Relaxed crystal structures

AgCuF3 (C2/c), relaxed in r2SCAN:
{"group": "I2/a", "cell": {"a": 7.502, "b": 5.775, "c": 5.711, "beta": 90.14}, "sites": [["Ag", "4e", 0.25, 0.4936, 0], ["Cu", "4a", 0, 0, 0], ["F", "4e", 0.25, 0.9052, 0], ["F", "8f", 0.0494, 0.2254, 0.2304]]}

NaAgF3 (Cc), relaxed in r2SCAN:
{"group": "Ia", "cell": {"a": 8.08, "b": 5.871, "c": 6.084, "beta": 95.87}, "sites": [["Na", "4a", 0.287, 0.5016, 0.931], ["Ag", "4a", -0.0161, -0.0008, 0.0166], ["F", "4a", 0.2353, 0.8711, 0.0392], ["F", "4a", 0.0365, 0.1474, 0.3282], ["F", "4a", 0.8995, 0.8187, 0.7348]]}

AgCuF3 (I4/mcm), relaxed in r2SCAN:
{"group": "I4/mcm", "cell": {"a": 5.701, "c": 7.693}, "sites": [["Ag", "4a", 0, 0, 0.25], ["Cu", "4d", 0, 0.5, 0], ["F", "4b", 0, 0.5, 0.25], ["F", "8h", 0.234, 0.734, 0]]}

NaAgF3 (C2/c), relaxed in r2SCAN:
{"group": "C2/c", "cell": {"a": 3.504, "b": 11.074, "c": 7.378, "beta": 102.41}, "sites": [["Na", "4e", 0, 0.2699, 0.25], ["Ag", "4a", 0, 0, 0], ["F", "4e", 0, 0.9027, 0.25], ["F", "8f", 0.6354, 0.1325, 0.0626]]}
